Relaxed structures: Fm-3m DyH2(111) on Pnma TiSi(001)

4 cells of DyH2(111) on 2 of TiSi(001), with [1-10] along [010]; the film is strained by +2.7% and −0.8% in the plane and −0.1% along its normal. The learned potential PET-MAD placed the film on the substrate, for up to three pairs of terminations. DFT then relaxed up to 6 Å on each side of the interface, with the rest of the substrate held and the rest of the film rigid, and the same atoms of each slab alone.

The interface (16 Dy, 32 H, 20 Si and 20 Ti atoms), relaxed in r2SCAN+rVV10:
88
Lattice="-7.2539 0 0 -3.6269 -6.4998 0 0 0 38.4" pbc="T T F"
Si -8.162 -6.284 7.659
Si -4.535 -6.284 7.659
Ti -6.35 -4.592 7.757
Ti -2.723 -4.592 7.757
Si -8.163 -2.946 8.583
Si -4.536 -2.946 8.583
Ti -6.349 -1.117 8.818
Ti -2.722 -1.117 8.818
Ti -8.162 -5.337 10.106
Ti -4.535 -5.337 10.106
Si -6.348 -3.519 10.141
Si -2.721 -3.519 10.141
Si -6.348 -0.286 11.217
Si -2.721 -0.286 11.217
Ti -8.161 -2.097 11.266
Ti -4.534 -2.097 11.266
Si -8.161 -6.214 12.636
Si -4.534 -6.214 12.636
Ti -6.347 -4.393 12.554
Ti -2.72 -4.393 12.554
Si -8.161 -2.964 13.687
Si -4.534 -2.964 13.687
Ti -6.347 -1.149 13.755
Ti -2.72 -1.149 13.755
Ti -8.159 -5.337 15.05
Ti -4.532 -5.337 15.05
Si -6.347 -3.527 15.14
Si -2.72 -3.527 15.14
Si -6.347 -0.263 16.151
Si -2.72 -0.263 16.151
Ti -8.162 -2.117 16.278
Ti -4.535 -2.117 16.278
Ti -6.345 -4.382 17.547
Ti -2.718 -4.382 17.547
Si -8.16 -6.191 17.682
Si -4.533 -6.191 17.682
Ti -6.346 -1.257 18.501
Ti -2.72 -1.257 18.501
Si -8.159 -3.088 18.801
Si -4.532 -3.089 18.802
H -6.345 -0.674 20.295
H -2.718 -0.674 20.295
Dy -8.159 -5.891 20.685
Dy -4.532 -5.891 20.685
Dy -6.345 -2.795 21.08
Dy -2.718 -2.795 21.08
H -9.972 -5.028 21.549
H -6.345 -5.028 21.549
H -4.533 -1.508 21.711
H -0.906 -1.508 21.711
H -8.159 -3.887 21.812
H -4.532 -3.887 21.816
H -8.158 -5.97 23.064
H -4.531 -5.97 23.064
H -6.345 -2.658 23.255
H -2.718 -2.658 23.255
Dy -6.345 -4.864 23.879
Dy -2.718 -4.864 23.879
Dy -4.531 -1.536 23.935
Dy -0.904 -1.536 23.936
H -8.158 -3.737 24.613
H -4.531 -3.737 24.614
H -6.345 -0.463 24.602
H -2.718 -0.463 24.602
H -6.345 -4.812 26.106
H -2.718 -4.812 26.106
H -4.531 -1.563 26.106
H -0.904 -1.563 26.106
Dy -8.158 -3.712 26.845
Dy -4.531 -3.712 26.845
Dy -6.345 -0.462 26.845
Dy -2.718 -0.462 26.845
H -8.158 -5.857 27.61
H -4.531 -5.857 27.61
H -6.344 -2.607 27.61
H -2.717 -2.607 27.61
H -8.151 -3.698 29.14
H -4.524 -3.698 29.14
H -6.338 -0.448 29.14
H -2.711 -0.448 29.14
Dy -8.15 -5.848 29.8
Dy -4.523 -5.848 29.8
Dy -6.336 -2.598 29.8
Dy -2.709 -2.598 29.8
H -6.336 -4.754 30.718
H -2.709 -4.754 30.718
H -4.522 -1.504 30.718
H -0.895 -1.504 30.718

The strained slab of Fm-3m DyH2(111) alone (16 Dy and 32 H atoms), relaxed in r2SCAN+rVV10:
48
Lattice="-7.2539 0 0 -3.6269 -6.4998 0 0 0 24" pbc="T T F"
H -8.154 -3.754 6.716
H -4.527 -3.754 6.716
H -6.341 -0.504 6.716
H -2.714 -0.504 6.716
Dy -8.154 -5.91 7.65
Dy -4.527 -5.91 7.65
Dy -6.341 -2.66 7.65
Dy -2.714 -2.66 7.65
H -6.34 -4.801 8.253
H -2.713 -4.801 8.253
H -4.527 -1.551 8.253
H -0.9 -1.551 8.253
H -8.152 -5.888 9.796
H -4.525 -5.888 9.796
H -6.339 -2.638 9.796
H -2.712 -2.638 9.796
Dy -6.338 -4.78 10.521
Dy -2.711 -4.78 10.521
Dy -4.524 -1.53 10.521
Dy -0.897 -1.53 10.521
H -8.154 -3.679 11.282
H -4.527 -3.679 11.282
H -6.34 -0.429 11.282
H -2.713 -0.429 11.282
H -6.337 -4.771 12.755
H -2.71 -4.771 12.755
H -4.523 -1.521 12.755
H -0.896 -1.521 12.755
Dy -8.15 -3.67 13.494
Dy -4.523 -3.67 13.494
Dy -6.337 -0.42 13.494
Dy -2.71 -0.42 13.494
H -8.15 -5.816 14.259
H -4.523 -5.816 14.259
H -6.336 -2.566 14.259
H -2.709 -2.566 14.259
H -8.143 -3.656 15.789
H -4.516 -3.656 15.789
H -6.33 -0.407 15.789
H -2.703 -0.407 15.789
Dy -8.142 -5.806 16.449
Dy -4.515 -5.806 16.449
Dy -6.328 -2.557 16.449
Dy -2.701 -2.557 16.449
H -6.328 -4.713 17.367
H -2.701 -4.713 17.367
H -4.514 -1.463 17.367
H -0.887 -1.463 17.367
